Relaxed structures from a DFT study of these cases:
- perovskite SrTiO3 with 1 Sr for Ti and 1 O vacancy in 8 formula units; lowest arrangement found, stress-free
- rock-salt SrO; stress-free

They can include metastable forms, forms that only their symmetry keeps from distorting, and reference structures, such as a clean host or a free molecule. Many lattices were held, and may come from another functional. Learned potentials proposed many of the starting structures, and made any amorphous part.

A crystal, started in the perovskite structure (23 O, 9 Sr and 7 Ti atoms), loosely relaxed in PBEsol with the lattice free:
39
Lattice="7.97 0.0357 -0.0252 0.0356 7.807 0.0128 -0.0258 0.0129 8.1035" pbc="T T T"
O 2.067 1.691 0.046
O 6.143 2.058 0.028
Sr 4.099 7.751 0.004
Sr 7.866 4.009 0.083
Sr 4.087 3.947 0.176
O 5.738 5.847 0.189
O 2.485 5.868 0.241
O 2.045 3.795 1.824
Ti 2.002 1.945 1.862
Ti 6.01 1.977 1.894
O 0.079 5.899 1.859
O 4.115 1.993 1.97
Ti 1.989 5.91 2.034
Ti 5.975 5.893 1.982
O 6.005 0.053 2.063
O 0.065 1.895 2.093
O 6.073 3.916 2.098
O 2.12 7.788 2.261
O 4.15 5.854 2.357
Sr 0.068 3.855 3.828
Sr 4.048 3.899 3.816
O 1.958 5.447 3.835
Sr 7.955 7.847 3.844
Sr 4.103 7.824 3.894
O 6.032 2.018 4.149
O 2.202 2.068 4.059
O 6.35 5.907 4.12
O 1.244 0.309 5.926
Ti 2.031 1.904 5.91
O 4.218 6.329 5.932
Ti 5.758 2.011 5.996
Ti 6.026 5.864 5.961
O 1.019 3.365 6.138
O 5.833 3.948 6.133
Sr 1.932 5.768 6.086
O 6.183 0.247 6.173
O 3.94 1.932 6.171
O 7.697 5.905 6.671
Sr 7.925 7.854 8.079

A crystal, started in the perovskite structure (23 O, 9 Sr and 7 Ti atoms), relaxed in PBEsol with the lattice free:
39
Lattice="7.916 0.0176 -0.0047 0.0175 7.8059 0.0156 -0.0046 0.0157 7.98" pbc="T T T"
Sr 7.896 3.925 0.042
Sr 7.76 0.14 0.106
Sr 3.989 4.057 0.126
Sr 4.034 0.069 0.189
O 2.426 6.007 0.184
O 1.971 3.796 1.738
O 0.059 5.955 1.672
O 5.95 0.044 1.944
O 4.02 2.021 1.904
O 6.097 3.918 1.927
O 0.048 1.871 1.98
Ti 5.897 2.059 2.034
Ti 1.914 5.94 1.976
Ti 1.957 1.988 2.071
Ti 5.954 5.883 2.062
O 4.108 5.798 2.217
O 2.113 7.812 2.213
Sr 4.126 0.07 3.831
Sr 7.764 0.137 3.804
O 1.821 5.53 3.784
O 5.933 1.942 3.911
O 6.292 5.907 3.868
O 2.071 2 3.991
Sr 3.91 4.06 4.044
Sr 7.864 3.945 4.075
O 4.203 6.062 5.536
O 0.122 1.991 5.889
O 5.682 3.788 5.912
O 6.301 7.82 5.947
O 3.946 1.511 5.956
Ti 5.843 1.971 6.032
Sr 1.958 6.257 5.966
Ti 2.026 2.139 6.058
O 7.762 5.433 6.114
Ti 5.978 5.967 6.063
O 2.298 3.843 6.221
O 1.963 1.562 7.856
O 5.986 1.966 7.919
O 5.758 5.912 7.936

A crystal, started in the perovskite structure (23 O, 9 Sr and 7 Ti atoms), relaxed in r2SCAN+rVV10 with the lattice free:
39
Lattice="7.8967 0.0198 -0.0053 0.0197 7.7833 0.0075 -0.0051 0.0072 8.0426" pbc="T T T"
Sr 7.904 3.909 0.03
Sr 7.757 0.121 0.12
Sr 3.977 4.017 0.105
Sr 4.02 0.063 0.197
O 2.37 5.958 0.171
O 0.051 5.929 1.703
O 1.96 3.808 1.827
O 4.005 2.023 1.925
O 6.079 3.901 1.911
O 5.93 0.039 1.969
O 0.046 1.865 2
Ti 1.921 5.897 1.981
O 2.094 0.021 2.133
Ti 1.963 1.967 2.099
Ti 5.895 2.042 2.07
Ti 5.941 5.847 2.071
O 4.082 5.777 2.203
Sr 7.771 0.095 3.833
O 1.808 5.654 3.821
Sr 4.103 0.047 3.867
O 5.913 1.954 3.934
O 6.243 5.853 3.881
O 2.057 1.939 4.022
Sr 7.883 3.937 4.099
Sr 3.92 4.049 4.074
O 4.189 6.036 5.603
O 0.115 1.971 5.935
O 3.925 1.489 6.004
O 5.673 3.767 5.975
Sr 1.952 6.306 6.02
O 6.289 7.783 5.965
Ti 5.858 1.948 6.092
Ti 2.033 2.133 6.094
O 7.753 5.425 6.149
Ti 5.962 5.928 6.118
O 2.292 3.841 6.194
O 1.957 1.628 7.915
O 5.965 1.933 7.969
O 5.753 5.895 7.99

A crystal, started in the perovskite structure (23 O, 9 Sr and 7 Ti atoms), relaxed in LDA with the lattice free:
39
Lattice="7.8267 0.0271 0.0035 0.0269 7.7259 0.0062 0.0037 0.0061 7.8662" pbc="T T T"
Sr 7.82 3.888 0.036
Sr 7.675 0.13 0.112
Sr 3.959 4.019 0.097
Sr 4.005 0.063 0.163
O 2.401 5.947 0.16
O 1.95 3.767 1.71
O 0.061 5.89 1.662
O 5.881 0.048 1.928
O 3.966 2.002 1.882
O 6.03 3.887 1.919
Ti 1.921 5.864 1.946
O 0.04 1.852 1.953
Ti 1.951 1.956 1.991
Ti 5.844 2.04 1.988
Ti 5.897 5.824 2.022
O 4.051 5.744 2.18
O 2.093 7.73 2.185
Sr 7.691 0.134 3.748
O 1.815 5.453 3.739
Sr 4.078 0.081 3.782
O 6.217 5.852 3.837
O 5.87 1.922 3.88
O 2.045 1.965 3.951
Sr 7.799 3.901 3.996
Sr 3.876 4.014 3.984
O 4.152 6.009 5.476
O 0.106 1.977 5.825
O 5.624 3.767 5.843
O 3.907 1.498 5.889
Ti 5.82 1.955 5.929
Sr 1.93 6.245 5.863
O 6.252 7.739 5.875
Ti 2.022 2.118 5.951
O 7.701 5.362 6.023
Ti 5.929 5.889 5.953
O 2.281 3.812 6.119
O 1.943 1.548 7.774
O 5.93 1.95 7.83
O 5.722 5.843 7.836
